Relaxed point defects in P9Sb2 (C2/c)

Each is one defect in a periodic cell, named by the atoms that it adds and removes. Nearby atoms may have rearranged, and its site needn't be the most stable one. Unless it was free, the lattice is the bulk crystal's, which may come from another functional.

One interstitial Sb atom (P72Sb17, charge +1), loosely relaxed in r2SCAN+rVV10:
89
Lattice="0 -9.5583 0 -10.2897 0 -0.0318 -3.7835 0 -21.9452" pbc="T T T"
Sb -11.951 -5.06 -21.522
Sb -7.017 -0.512 -21.406
P -4.249 -7.741 -21.211
P -9.562 -2.73 -20.783
P -3.926 -5.685 -20.465
P -6.306 -7.835 -20.407
P -11.687 -2.856 -20.232
P -9.243 -0.655 -20.152
P -13.304 -9.115 -19.933
Sb -10.313 -6.634 -19.725
Sb -5.533 -2.194 -19.576
P -8.421 -3.989 -19.273
P -12.326 -7.687 -18.571
P -3.325 -5.941 -18.369
P -6.041 -8.439 -18.303
P -4.387 -0.312 -18.312
P -11.627 -3.353 -18.084
P -8.73 -0.79 -18.005
P -9.946 -4.809 -17.945
P -7.446 -2.587 -17.896
P -5.345 -6.458 -17.623
P -10.749 -1.432 -17.366
Sb -12.59 -8.874 -15.989
P -5.075 -6.418 -15.45
P -10.339 -1.686 -15.223
P -8.461 -7.66 -15.083
P -6.096 -0.35 -15.064
P -11.377 -5.144 -14.925
P -7.151 -5.9 -14.837
P -3.482 -3.063 -14.826
P -4.503 -8.414 -14.677
P -9.697 -3.724 -14.699
P -12.406 -1.378 -14.486
P -7.634 -9.153 -13.671
Sb -10.489 -7.146 -13.589
Sb -5.538 -2.284 -13.503
P -2.606 -4.514 -13.405
P -6.753 -5.809 -12.668
P -9.629 -3.24 -12.551
P -4.392 -7.993 -12.521
P -12.05 -1.178 -12.344
P -6.552 -7.927 -12.053
P -11.749 -3.31 -11.857
Sb -9.06 -5.537 -11.617
Sb -4.14 -0.742 -11.475
Sb -9.686 -8.887 -10.233
Sb -4.655 -4.021 -10.176
P -1.983 -6.438 -9.911
P -7.241 -1.759 -9.777
P -4.145 -6.39 -9.425
P -1.764 -8.558 -9.324
P -9.396 -1.675 -9.305
P -6.982 -3.862 -9.152
P -11.252 -5.251 -8.296
P -6.209 -0.529 -8.166
Sb -8.385 -7.394 -8.108
Sb -3.292 -2.555 -8.072
P -4.249 -6.05 -7.269
P -1.476 -8.537 -7.141
P -9.488 -1.301 -7.147
P -6.648 -3.785 -6.967
P -2.567 -4.665 -6.863
P -7.812 -9.473 -6.776
P -10.512 -6.756 -6.844
P -3.581 -8.056 -6.667
P -5.389 -1.995 -6.719
P -8.755 -3.263 -6.475
P -3.503 -8.054 -4.492
P -6.86 -6.742 -4.369
P -4.392 -4.662 -4.264
P -8.703 -3.159 -4.288
P -1.813 -1.835 -4.15
P -9.753 -9.307 -4.114
P -5.611 -8.536 -4.076
P -2.743 -6.082 -3.866
P -10.822 -3.584 -3.843
P -8.101 -1.127 -3.659
Sb -8.986 -7.163 -2.986
P -6.017 -5.289 -2.943
Sb -3.918 -2.573 -2.899
P -1.088 -0.318 -2.7
P -5.338 -8.588 -1.884
P -2.864 -6.41 -1.708
P -10.569 -3.613 -1.66
P -8.219 -1.422 -1.499
P -5.02 -6.501 -1.309
P -10.389 -1.49 -1.074
Sb -7.662 -8.579 -0.83
Sb -2.628 -4.05 -0.753

One interstitial Sb atom (P72Sb17, charge +3), loosely relaxed in r2SCAN+rVV10:
89
Lattice="0 -9.5583 0 -10.2897 0 -0.0318 -3.7835 0 -21.9452" pbc="T T T"
Sb -11.772 -5.459 -21.506
Sb -6.77 -0.965 -21.355
P -4.033 -8.147 -21.109
P -9.417 -3.079 -20.767
P -3.812 -6.009 -20.564
P -6.158 -8.205 -20.496
P -11.588 -3.156 -20.36
P -9.094 -0.978 -20.264
P -13.207 -9.372 -19.586
Sb -10.316 -6.998 -19.51
Sb -5.425 -2.433 -19.184
P -8.328 -4.247 -19.125
P -3.42 -6.296 -18.433
P -6.13 -8.623 -18.341
P -12.305 -7.936 -18.161
P -11.417 -3.557 -18.212
P -8.77 -0.972 -18.081
P -4.424 -0.4 -18.021
P -5.53 -6.563 -17.801
P -9.882 -5.09 -17.838
P -7.519 -2.759 -17.706
P -10.844 -1.508 -17.537
Sb -3.375 -4.099 -16.83
P -5.269 -6.301 -15.64
P -10.547 -1.414 -15.374
P -8.566 -7.404 -15.234
P -7.312 -5.6 -15.031
P -6.169 -0.063 -15.04
P -4.466 -8.2 -14.853
P -11.602 -4.751 -14.868
P -9.831 -3.401 -14.795
P -12.559 -0.872 -14.636
P -3.592 -2.614 -14.498
Sb -10.635 -6.899 -13.799
P -7.739 -8.812 -13.719
Sb -5.699 -1.861 -13.289
P -2.689 -4.125 -13.196
P -6.899 -5.482 -12.856
P -4.459 -7.632 -12.725
P -9.68 -3 -12.642
P -12.054 -0.741 -12.513
P -6.609 -7.561 -12.185
Sb -9.202 -5.344 -11.756
P -11.742 -2.841 -11.839
Sb -4.07 -0.256 -11.449
Sb -9.636 -8.73 -10.205
Sb -4.655 -3.924 -10.197
P -1.98 -6.322 -9.882
P -7.229 -1.654 -9.779
P -4.15 -6.3 -9.428
P -1.726 -8.45 -9.342
P -9.387 -1.555 -9.341
P -6.998 -3.786 -9.231
P -11.256 -5.187 -8.229
P -6.212 -0.488 -8.118
Sb -8.387 -7.316 -8.006
Sb -3.327 -2.51 -8.044
P -4.27 -6.01 -7.255
P -1.49 -8.494 -7.153
P -9.507 -1.27 -7.158
P -6.689 -3.785 -7.037
P -10.543 -6.722 -6.784
P -2.601 -4.61 -6.832
P -7.839 -9.446 -6.747
P -3.598 -8.043 -6.685
P -5.435 -2.009 -6.704
P -8.784 -3.262 -6.528
P -3.44 -8.173 -4.511
P -8.639 -3.27 -4.34
P -6.795 -6.94 -4.247
P -4.384 -4.824 -4.176
P -1.749 -2.036 -4.083
P -9.733 -9.442 -4.033
P -5.517 -8.726 -4.002
P -2.702 -6.212 -3.843
P -10.725 -3.77 -3.816
P -8.053 -1.25 -3.667
Sb -8.898 -7.365 -2.849
P -5.957 -5.493 -2.81
Sb -3.848 -2.761 -2.819
P -1.033 -0.529 -2.617
P -5.184 -8.797 -1.808
P -2.748 -6.598 -1.689
P -10.437 -3.82 -1.629
P -8.116 -1.633 -1.512
P -4.895 -6.708 -1.219
P -10.278 -1.701 -1.027
Sb -7.512 -8.835 -0.763
Sb -2.502 -4.253 -0.727

One interstitial Sb atom (P72Sb17, charge +5), loosely relaxed in r2SCAN+rVV10:
89
Lattice="0 -9.5583 0 -10.2897 0 -0.0318 -3.7835 0 -21.9452" pbc="T T T"
Sb -6.575 -0.38 -21.497
Sb -11.581 -5.639 -21.292
P -8.959 -3.234 -20.788
P -4.265 -7.696 -20.744
Sb -3.998 -1.641 -20.504
P -6.448 -7.548 -20.427
P -11.144 -3.248 -20.428
P -8.665 -1.126 -20.212
P -3.616 -5.682 -20.148
P -3.704 -9.021 -19.065
Sb -10.45 -7.232 -19.142
P -8.364 -4.387 -18.959
Sb -5.793 -3.886 -19.026
P -11.382 -3.467 -18.251
P -6.757 -7.612 -18.225
P -3.207 -5.983 -17.998
P -8.41 -1.133 -18.029
P -5.694 -9.466 -17.777
P -12.558 -7.954 -17.788
P -10.025 -5.145 -17.653
P -10.58 -1.494 -17.615
P -5.346 -6.038 -17.5
P -7.615 -3.052 -17.365
P -5.766 -9.326 -15.401
P -10.421 -1.462 -15.431
P -8.668 -7.407 -15.334
P -5.322 -5.917 -15.338
P -3.405 -2.78 -15.3
P -11.374 -4.919 -15.119
P -7.461 -5.589 -14.943
P -12.515 -0.978 -14.937
P -4.251 -7.854 -14.847
P -9.743 -3.468 -14.766
Sb -5.599 -2.057 -14.23
P -7.66 -8.925 -14.112
Sb -10.676 -6.982 -13.788
P -2.738 -4.253 -13.768
P -7.061 -5.601 -12.788
P -4.581 -7.813 -12.666
P -12.256 -0.943 -12.748
P -9.827 -3.095 -12.611
P -6.775 -7.771 -12.395
P -12.001 -3.06 -12.166
Sb -4.37 -0.705 -11.922
Sb -9.365 -5.44 -11.686
Sb -9.865 -8.918 -10.184
Sb -4.692 -4.138 -10.222
P -2.161 -6.575 -9.79
P -7.301 -1.786 -9.835
P -9.464 -1.727 -9.352
P -4.314 -6.479 -9.282
P -7.035 -3.908 -9.277
P -1.932 -8.697 -9.215
P -11.364 -5.382 -8.223
Sb -3.324 -2.634 -8.159
P -6.234 -0.595 -8.226
Sb -8.501 -7.447 -8.078
P -9.524 -1.399 -7.179
P -4.341 -6.086 -7.111
P -6.664 -3.869 -7.107
P -1.585 -8.654 -7.025
P -10.609 -6.882 -6.766
P -2.654 -4.685 -6.822
P -5.41 -2.082 -6.802
P -7.85 -0.006 -6.83
P -8.746 -3.384 -6.579
P -3.654 -8.081 -6.455
P -8.499 -3.331 -4.419
P -3.404 -8.018 -4.272
P -9.408 -9.426 -4.139
P -1.55 -2.011 -4.124
P -6.738 -6.724 -4.025
P -4.406 -4.57 -4
P -10.58 -3.806 -3.892
P -7.755 -1.325 -3.833
P -5.473 -8.478 -3.666
P -2.75 -5.986 -3.66
Sb -8.845 -7.374 -2.754
Sb -3.653 -2.482 -2.763
P -0.712 -0.506 -2.733
P -5.991 -5.187 -2.603
P -10.189 -3.902 -1.719
P -7.68 -1.669 -1.658
P -5.165 -8.45 -1.48
P -2.79 -6.323 -1.489
P -9.833 -1.775 -1.299
P -4.95 -6.32 -0.96
Sb -2.255 -3.954 -0.677
Sb -7.523 -8.877 -0.647

One interstitial Sb atom (P72Sb17, charge -1), loosely relaxed in r2SCAN+rVV10:
89
Lattice="0 -9.5583 0 -10.2897 0 -0.0318 -3.7835 0 -21.9452" pbc="T T T"
Sb -11.577 -5.702 -21.175
Sb -13.425 -1.266 -21.009
Sb -6.18 -0.785 -21.048
P -8.765 -3.157 -20.751
P -3.943 -7.615 -20.663
P -10.937 -3.29 -20.56
P -6.086 -7.891 -20.277
P -8.801 -1.018 -20.278
P -3.626 -5.507 -20.092
P -13.238 -8.78 -19.067
Sb -10.275 -7.007 -18.964
P -7.896 -4.195 -18.962
Sb -5.209 -2.201 -18.749
P -11.269 -3.549 -18.403
P -6.187 -8.211 -18.116
P -8.733 -0.943 -18.096
P -3.417 -5.593 -17.881
P -9.619 -4.851 -17.794
P -4.5 -9.535 -17.679
P -10.808 -1.512 -17.674
P -12.411 -7.368 -17.593
P -5.496 -6.213 -17.464
P -7.443 -2.605 -17.49
P -10.641 -1.509 -15.485
P -5.378 -6.268 -15.294
P -8.742 -7.519 -15.145
P -11.536 -4.867 -15.135
P -3.675 -2.807 -15.083
P -6.373 -0.114 -15.065
P -12.709 -1.02 -14.887
P -7.472 -5.754 -14.808
P -9.866 -3.469 -14.825
P -4.7 -8.271 -14.675
Sb -10.855 -6.933 -13.835
P -7.992 -9.034 -13.71
P -2.811 -4.271 -13.659
Sb -5.742 -2.174 -13.725
P -9.894 -3.087 -12.665
P -12.328 -0.934 -12.721
P -7.185 -5.743 -12.629
P -4.804 -7.923 -12.514
P -12.03 -3.038 -12.11
P -6.965 -7.863 -12.047
Sb -9.539 -5.429 -11.73
Sb -4.348 -0.717 -11.643
Sb -4.749 -4.137 -10.38
Sb -10.013 -8.843 -10.34
P -7.385 -1.635 -10.029
P -2.314 -6.521 -9.861
P -7.097 -3.758 -9.478
P -9.522 -1.616 -9.449
P -2.037 -8.633 -9.274
P -4.459 -6.435 -9.313
P -6.294 -0.454 -8.424
Sb -8.623 -7.349 -8.279
P -11.508 -5.319 -8.302
Sb -3.387 -2.625 -8.312
P -6.734 -3.733 -7.32
P -9.518 -1.259 -7.284
P -4.463 -6.043 -7.151
P -1.672 -8.579 -7.103
P -7.848 -9.393 -6.987
P -5.478 -1.957 -7.007
P -10.685 -6.807 -6.876
P -2.783 -4.63 -6.873
P -8.807 -3.279 -6.748
P -3.745 -8.036 -6.549
P -8.52 -3.365 -4.592
P -3.531 -8.072 -4.371
P -9.448 -9.494 -4.158
P -1.586 -2.172 -4.211
P -10.57 -3.954 -4.055
P -7.753 -1.387 -4.001
P -6.883 -6.765 -3.886
P -4.517 -4.661 -3.945
P -5.58 -8.521 -3.714
P -2.845 -6.072 -3.735
P -0.705 -0.724 -2.802
Sb -3.609 -2.636 -2.696
Sb -8.927 -7.576 -2.555
P -6.002 -5.325 -2.452
P -10.154 -4.13 -1.901
P -7.615 -1.819 -1.867
P -5.094 -8.67 -1.602
P -2.73 -6.479 -1.589
P -9.749 -2.025 -1.437
P -4.848 -6.58 -0.961
Sb -2.159 -4.157 -0.697
Sb -7.481 -9.102 -0.529

One interstitial Sb atom (P72Sb17, charge -3), loosely relaxed in r2SCAN+rVV10:
89
Lattice="0 -9.5583 0 -10.2897 0 -0.0318 -3.7835 0 -21.9452" pbc="T T T"
Sb -13.595 -1.384 -21.264
Sb -11.561 -5.557 -21.189
Sb -6.224 -0.81 -21.228
P -3.82 -7.693 -20.772
P -8.903 -2.974 -20.672
P -11.059 -3.134 -20.468
P -5.961 -7.969 -20.364
P -3.624 -5.573 -20.162
P -8.902 -0.851 -20.158
P -13.032 -8.869 -19.228
Sb -10.262 -6.873 -18.979
P -8.016 -4.057 -18.908
Sb -5.219 -2.284 -18.949
P -11.384 -3.397 -18.312
P -6.016 -8.401 -18.221
P -3.422 -5.685 -17.955
P -8.741 -0.831 -17.994
P -4.295 -0.144 -17.861
P -12.388 -7.421 -17.665
P -9.73 -4.721 -17.737
P -5.487 -6.357 -17.556
P -10.794 -1.407 -17.558
P -7.413 -2.503 -17.474
P -5.374 -6.304 -15.377
P -10.614 -1.516 -15.379
P -8.741 -7.538 -15.126
P -11.543 -4.899 -15.071
P -6.333 -0.117 -15.086
P -3.637 -2.805 -15.035
P -7.462 -5.769 -14.857
P -9.865 -3.499 -14.76
P -12.67 -1.028 -14.785
P -4.662 -8.278 -14.722
Sb -10.826 -6.957 -13.762
P -7.931 -9.032 -13.701
Sb -5.735 -2.173 -13.714
P -2.816 -4.29 -13.601
P -7.125 -5.711 -12.681
P -4.734 -7.91 -12.562
P -9.897 -3.11 -12.608
P -12.32 -0.974 -12.622
P -6.888 -7.825 -12.077
P -12.032 -3.085 -12.031
Sb -9.458 -5.45 -11.683
Sb -4.371 -0.702 -11.617
Sb -9.958 -8.923 -10.318
Sb -4.751 -4.152 -10.28
P -2.235 -6.573 -9.865
P -7.351 -1.744 -9.95
P -9.487 -1.689 -9.376
P -4.38 -6.489 -9.319
P -7.096 -3.85 -9.338
P -1.984 -8.68 -9.248
P -6.252 -0.546 -8.359
Sb -8.558 -7.402 -8.3
P -11.443 -5.36 -8.306
Sb -3.373 -2.667 -8.218
P -4.405 -6.123 -7.158
P -6.757 -3.795 -7.164
P -9.493 -1.304 -7.227
P -1.618 -8.609 -7.076
P -7.816 -9.437 -6.964
P -10.614 -6.843 -6.879
P -2.726 -4.724 -6.857
P -5.471 -2.031 -6.897
P -8.822 -3.307 -6.573
P -3.681 -8.097 -6.477
P -8.644 -3.229 -4.419
P -3.476 -8.007 -4.309
P -1.642 -2.254 -4.269
P -9.38 -9.467 -4.248
P -6.796 -6.914 -4.106
P -4.407 -4.653 -4.071
P -10.765 -4.114 -4.128
P -7.586 -1.2 -4.117
P -5.542 -8.708 -3.833
P -2.659 -5.984 -3.834
P -0.64 -0.795 -2.95
Sb -8.879 -7.494 -2.757
Sb -3.68 -2.601 -2.774
P -5.957 -5.413 -2.727
P -10.346 -4.205 -1.993
P -7.491 -1.651 -2.011
P -9.643 -2.138 -1.755
P -5.155 -8.695 -1.673
P -2.717 -6.418 -1.683
P -4.841 -6.598 -1.16
Sb -7.531 -9.028 -0.703
Sb -2.262 -4.095 -0.745

One interstitial Sb atom (P72Sb17, charge +2, atomic moments summing to 0.5 μB), loosely relaxed in r2SCAN+rVV10:
89
Lattice="0 -9.5583 0 -10.2897 0 -0.0318 -3.7835 0 -21.9452" pbc="T T T"
Sb -11.772 -5.48 -21.48
Sb -6.867 -0.93 -21.393
P -4.06 -8.184 -21.157
P -9.478 -3.072 -20.781
P -3.846 -6.046 -20.643
P -6.19 -8.197 -20.531
P -11.635 -3.176 -20.335
P -9.168 -0.973 -20.257
P -13.227 -9.371 -19.607
Sb -10.362 -7.005 -19.453
Sb -5.465 -2.462 -19.338
P -8.381 -4.261 -19.163
P -3.515 -6.265 -18.5
P -6.155 -8.664 -18.388
P -12.405 -7.902 -18.167
P -11.479 -3.575 -18.182
P -8.793 -1.005 -18.082
P -4.458 -0.461 -18.101
P -5.607 -6.595 -17.839
P -9.908 -5.077 -17.822
P -7.507 -2.785 -17.784
P -10.856 -1.541 -17.495
Sb -3.489 -4.109 -16.901
P -5.306 -6.315 -15.682
P -10.502 -1.457 -15.341
P -8.606 -7.434 -15.135
P -6.152 -0.062 -15.057
P -7.334 -5.638 -15.033
P -4.453 -8.202 -14.899
P -11.462 -4.819 -14.818
P -9.758 -3.421 -14.699
P -12.516 -0.901 -14.625
P -3.523 -2.658 -14.538
P -7.693 -8.836 -13.682
Sb -10.574 -6.871 -13.593
Sb -5.645 -1.897 -13.355
P -2.609 -4.162 -13.222
P -6.829 -5.47 -12.881
P -4.414 -7.645 -12.763
P -9.632 -2.952 -12.556
P -12.04 -0.77 -12.494
P -6.549 -7.549 -12.191
P -11.724 -2.867 -11.822
Sb -9.07 -5.274 -11.667
Sb -4.075 -0.275 -11.494
Sb -9.628 -8.752 -10.2
Sb -4.636 -3.901 -10.182
P -1.956 -6.32 -9.88
P -7.212 -1.647 -9.748
P -4.128 -6.284 -9.433
P -1.715 -8.449 -9.331
P -9.372 -1.563 -9.304
P -6.964 -3.771 -9.184
P -11.242 -5.174 -8.228
P -6.197 -0.468 -8.095
Sb -8.374 -7.313 -8.015
Sb -3.299 -2.483 -8.031
P -4.254 -5.997 -7.262
P -1.475 -8.476 -7.146
P -9.488 -1.26 -7.13
P -6.658 -3.757 -6.993
P -10.523 -6.705 -6.785
P -2.589 -4.598 -6.83
P -7.825 -9.425 -6.727
P -3.586 -8.029 -6.691
P -5.403 -1.979 -6.679
P -8.761 -3.25 -6.504
P -3.456 -8.161 -4.517
P -6.807 -6.902 -4.26
P -8.646 -3.269 -4.318
P -4.381 -4.807 -4.181
P -1.765 -2.015 -4.079
P -9.728 -9.441 -4.038
P -5.54 -8.693 -4.023
P -2.708 -6.206 -3.849
P -10.742 -3.752 -3.818
P -8.055 -1.252 -3.649
Sb -8.914 -7.345 -2.869
P -5.959 -5.469 -2.816
Sb -3.864 -2.747 -2.812
P -1.038 -0.509 -2.622
P -5.212 -8.78 -1.832
P -2.76 -6.598 -1.699
P -10.448 -3.807 -1.637
P -8.133 -1.612 -1.494
P -4.906 -6.699 -1.228
P -10.298 -1.689 -1.028
Sb -7.533 -8.803 -0.774
Sb -2.508 -4.258 -0.733

One interstitial Sb atom (P72Sb17, charge +4, atomic moments summing to 0.5 μB), loosely relaxed in r2SCAN+rVV10:
89
Lattice="0 -9.5583 0 -10.2897 0 -0.0318 -3.7835 0 -21.9452" pbc="T T T"
Sb -6.402 -0.376 -21.45
Sb -11.516 -5.77 -21.166
P -8.843 -3.345 -20.878
Sb -3.762 -1.577 -20.669
P -11.024 -3.309 -20.531
P -8.55 -1.22 -20.304
P -4.007 -7.871 -20.242
P -6.197 -7.625 -20.215
Sb -5.337 -3.871 -19.93
P -3.442 -5.752 -19.823
P -8.154 -4.568 -19.118
Sb -10.444 -7.176 -18.824
P -3.376 -8.979 -18.373
P -11.295 -3.417 -18.347
P -8.284 -1.254 -18.123
P -6.655 -7.628 -18.046
P -7.164 -3.109 -17.799
P -9.816 -4.939 -17.741
P -10.46 -1.46 -17.73
P -3.281 -5.602 -17.638
P -5.505 -9.407 -17.524
P -5.45 -5.84 -17.404
P -12.51 -7.481 -17.279
P -10.396 -1.333 -15.538
P -8.683 -7.288 -15.264
P -3.396 -2.654 -15.31
P -5.72 -9.213 -15.247
P -5.351 -5.803 -15.241
P -11.338 -4.733 -15.154
P -12.502 -0.841 -15.048
P -7.467 -5.502 -14.806
P -9.689 -3.295 -14.809
P -4.273 -7.695 -14.657
P -7.712 -8.855 -14.07
Sb -5.55 -1.96 -14.139
Sb -10.735 -6.806 -13.79
P -2.667 -4.076 -13.769
P -12.201 -0.733 -12.856
P -7.114 -5.577 -12.652
P -9.771 -2.926 -12.648
P -4.668 -7.726 -12.504
P -6.869 -7.758 -12.28
P -11.939 -2.828 -12.199
Sb -4.261 -0.626 -11.858
Sb -9.449 -5.276 -11.669
Sb -9.938 -8.868 -10.252
Sb -4.699 -4.123 -10.25
P -7.321 -1.697 -9.902
P -2.253 -6.557 -9.791
P -7.063 -3.826 -9.367
P -9.479 -1.662 -9.392
P -4.41 -6.469 -9.289
P -1.994 -8.685 -9.248
P -6.255 -0.538 -8.262
P -11.464 -5.379 -8.205
Sb -8.579 -7.399 -8.138
Sb -3.376 -2.642 -8.134
P -6.735 -3.843 -7.194
P -9.53 -1.329 -7.222
P -1.646 -8.671 -7.061
P -4.451 -6.116 -7.114
P -7.855 -9.479 -6.876
P -10.68 -6.893 -6.782
P -2.766 -4.715 -6.797
P -5.493 -2.063 -6.835
P -8.828 -3.36 -6.691
P -3.729 -8.118 -6.525
P -8.572 -3.433 -4.525
P -3.518 -8.11 -4.344
P -1.632 -2.209 -4.195
P -9.536 -0.018 -4.142
P -6.91 -6.852 -4.029
P -4.566 -4.714 -3.995
P -10.633 -4.005 -4.006
P -7.861 -1.45 -3.888
P -5.593 -8.591 -3.773
P -2.881 -6.096 -3.685
Sb -3.794 -2.565 -2.884
P -0.82 -0.732 -2.766
Sb -8.965 -7.571 -2.688
P -6.13 -5.361 -2.579
P -10.275 -4.162 -1.825
P -7.781 -1.868 -1.742
P -5.252 -8.681 -1.597
P -2.91 -6.528 -1.527
P -9.933 -2.05 -1.363
P -5.065 -6.567 -0.997
Sb -2.375 -4.142 -0.869
Sb -7.569 -9.104 -0.651

One interstitial P atom (P73Sb16, charge +1), relaxed in r2SCAN+rVV10:
89
Lattice="0 -9.5583 0 -10.2897 0 -0.0318 -3.7835 0 -21.9452" pbc="T T T"
Sb -11.774 -5.471 -21.572
Sb -6.835 -0.707 -21.345
P -4.113 -7.994 -21.104
P -9.339 -3.066 -20.914
P -3.824 -5.883 -20.604
P -6.231 -7.955 -20.452
P -11.485 -3.183 -20.465
P -9.161 -0.968 -20.314
Sb -10.308 -7.035 -19.6
P -13.276 -9.184 -19.534
P -8.235 -4.257 -19.295
Sb -5.423 -2.246 -19.328
P -3.378 -6.03 -18.45
P -6.144 -8.35 -18.298
P -11.371 -3.719 -18.339
P -12.313 -7.753 -18.163
P -8.84 -1.063 -18.141
P -9.734 -5.145 -17.973
P -4.508 -0.239 -18.025
P -7.472 -2.771 -17.854
P -5.456 -6.336 -17.678
P -13.3 -4.155 -17.539
P -10.897 -1.662 -17.535
P -5.169 -6.295 -15.504
P -10.52 -1.598 -15.384
P -8.542 -7.486 -15.127
P -6.142 -0.148 -15.062
P -4.452 -8.284 -14.861
P -7.247 -5.709 -14.942
P -11.406 -4.978 -14.929
P -9.741 -3.559 -14.751
P -3.553 -2.809 -14.787
P -12.548 -1.053 -14.7
P -7.698 -8.948 -13.698
Sb -10.549 -6.968 -13.629
Sb -5.586 -2.058 -13.472
P -2.638 -4.296 -13.434
P -6.831 -5.61 -12.77
P -4.432 -7.798 -12.709
P -9.661 -3.076 -12.601
P -12.062 -0.934 -12.561
P -6.573 -7.714 -12.145
P -11.779 -3.045 -11.95
Sb -9.114 -5.377 -11.669
Sb -4.088 -0.479 -11.554
Sb -9.687 -8.846 -10.254
Sb -4.627 -3.995 -10.222
P -1.992 -6.419 -9.89
P -7.22 -1.705 -9.801
P -4.154 -6.363 -9.413
P -1.746 -8.538 -9.305
P -9.376 -1.633 -9.324
P -6.953 -3.819 -9.214
P -11.251 -5.236 -8.278
P -6.179 -0.505 -8.174
Sb -8.385 -7.373 -8.117
Sb -3.275 -2.539 -8.1
P -4.241 -6.032 -7.248
P -9.458 -1.286 -7.161
P -1.456 -8.516 -7.126
P -6.632 -3.776 -7.031
P -2.569 -4.634 -6.86
P -7.786 -9.446 -6.793
P -10.492 -6.738 -6.828
P -5.371 -1.994 -6.744
P -3.56 -8.044 -6.65
P -8.735 -3.272 -6.539
P -3.433 -8.086 -4.474
P -8.625 -3.257 -4.357
P -6.784 -6.806 -4.273
P -4.363 -4.703 -4.184
P -9.645 -9.417 -4.108
P -1.721 -1.942 -4.127
P -5.523 -8.591 -4.003
P -10.726 -3.701 -3.867
P -2.701 -6.113 -3.832
P -7.984 -1.248 -3.718
Sb -8.893 -7.315 -2.913
P -5.955 -5.354 -2.828
Sb -3.812 -2.635 -2.831
P -0.954 -0.452 -2.678
P -5.209 -8.662 -1.816
P -2.769 -6.468 -1.674
P -10.424 -3.755 -1.69
P -8.066 -1.586 -1.56
P -4.92 -6.57 -1.221
P -10.223 -1.646 -1.083
Sb -7.542 -8.774 -0.804
Sb -2.471 -4.114 -0.727

One interstitial P atom (P73Sb16, charge +3), relaxed in r2SCAN+rVV10:
89
Lattice="0 -9.5583 0 -10.2897 0 -0.0318 -3.7835 0 -21.9452" pbc="T T T"
Sb -11.697 -5.475 -21.503
Sb -6.598 -0.649 -21.236
P -4.032 -7.763 -20.863
P -9.172 -3.06 -20.835
P -11.332 -3.211 -20.374
P -6.159 -7.849 -20.285
P -3.648 -5.685 -20.253
P -8.953 -0.952 -20.256
Sb -10.142 -7.078 -19.638
P -13.225 -9.117 -19.414
P -7.967 -4.228 -19.273
Sb -5.248 -2.135 -19.123
P -10.995 -3.743 -18.265
P -6.073 -8.228 -18.13
P -3.131 -6.142 -18.14
P -8.651 -1.018 -18.08
P -12.052 -7.848 -18.047
P -9.426 -5.222 -17.989
P -4.428 -0.097 -17.833
P -7.325 -2.746 -17.744
P -10.746 -1.609 -17.606
P -5.284 -6.247 -17.504
P -12.771 -4.294 -17.067
P -10.67 -1.449 -15.43
P -8.51 -7.425 -15.342
P -5.19 -6.259 -15.326
P -11.598 -4.771 -15.091
P -6.25 -0.151 -15.016
P -7.301 -5.63 -14.922
P -9.842 -3.413 -14.902
P -3.84 -2.743 -14.83
P -12.758 -1.003 -14.82
P -4.568 -8.268 -14.702
Sb -10.746 -7.054 -14.143
P -7.88 -8.898 -13.788
P -2.872 -4.217 -13.514
Sb -5.765 -2.015 -13.34
P -7.117 -5.641 -12.711
P -9.856 -3.168 -12.727
P -12.224 -0.858 -12.693
P -4.651 -7.778 -12.571
P -6.828 -7.743 -12.127
P -11.964 -2.974 -12.08
Sb -9.531 -5.568 -11.901
Sb -4.174 -0.468 -11.459
Sb -9.797 -8.829 -10.235
Sb -4.724 -4.068 -10.234
P -2.12 -6.437 -9.86
P -7.31 -1.711 -9.852
P -9.459 -1.634 -9.354
P -1.855 -8.555 -9.292
P -4.275 -6.404 -9.34
P -7.071 -3.838 -9.284
P -11.334 -5.261 -8.272
Sb -3.356 -2.573 -8.151
P -6.247 -0.521 -8.232
Sb -8.46 -7.36 -8.117
P -4.317 -6.035 -7.176
P -9.519 -1.295 -7.176
P -1.539 -8.545 -7.109
P -6.713 -3.805 -7.102
P -2.637 -4.627 -6.851
P -7.84 -9.456 -6.836
P -10.575 -6.768 -6.823
P -5.453 -2.024 -6.806
P -3.625 -8.046 -6.585
P -8.792 -3.288 -6.557
P -3.421 -8.09 -4.411
P -8.591 -3.312 -4.379
P -6.775 -6.829 -4.175
P -9.569 -9.481 -4.075
P -4.396 -4.695 -4.102
P -1.657 -2.014 -4.094
P -5.498 -8.597 -3.9
P -2.729 -6.098 -3.766
P -10.671 -3.778 -3.837
P -7.906 -1.322 -3.716
Sb -8.88 -7.384 -2.838
Sb -3.761 -2.627 -2.785
P -5.976 -5.354 -2.731
P -0.872 -0.526 -2.652
P -5.165 -8.665 -1.717
P -10.352 -3.825 -1.653
P -2.764 -6.457 -1.603
P -7.975 -1.671 -1.55
P -4.914 -6.558 -1.134
P -10.127 -1.717 -1.062
Sb -7.505 -8.858 -0.749
Sb -2.404 -4.102 -0.688
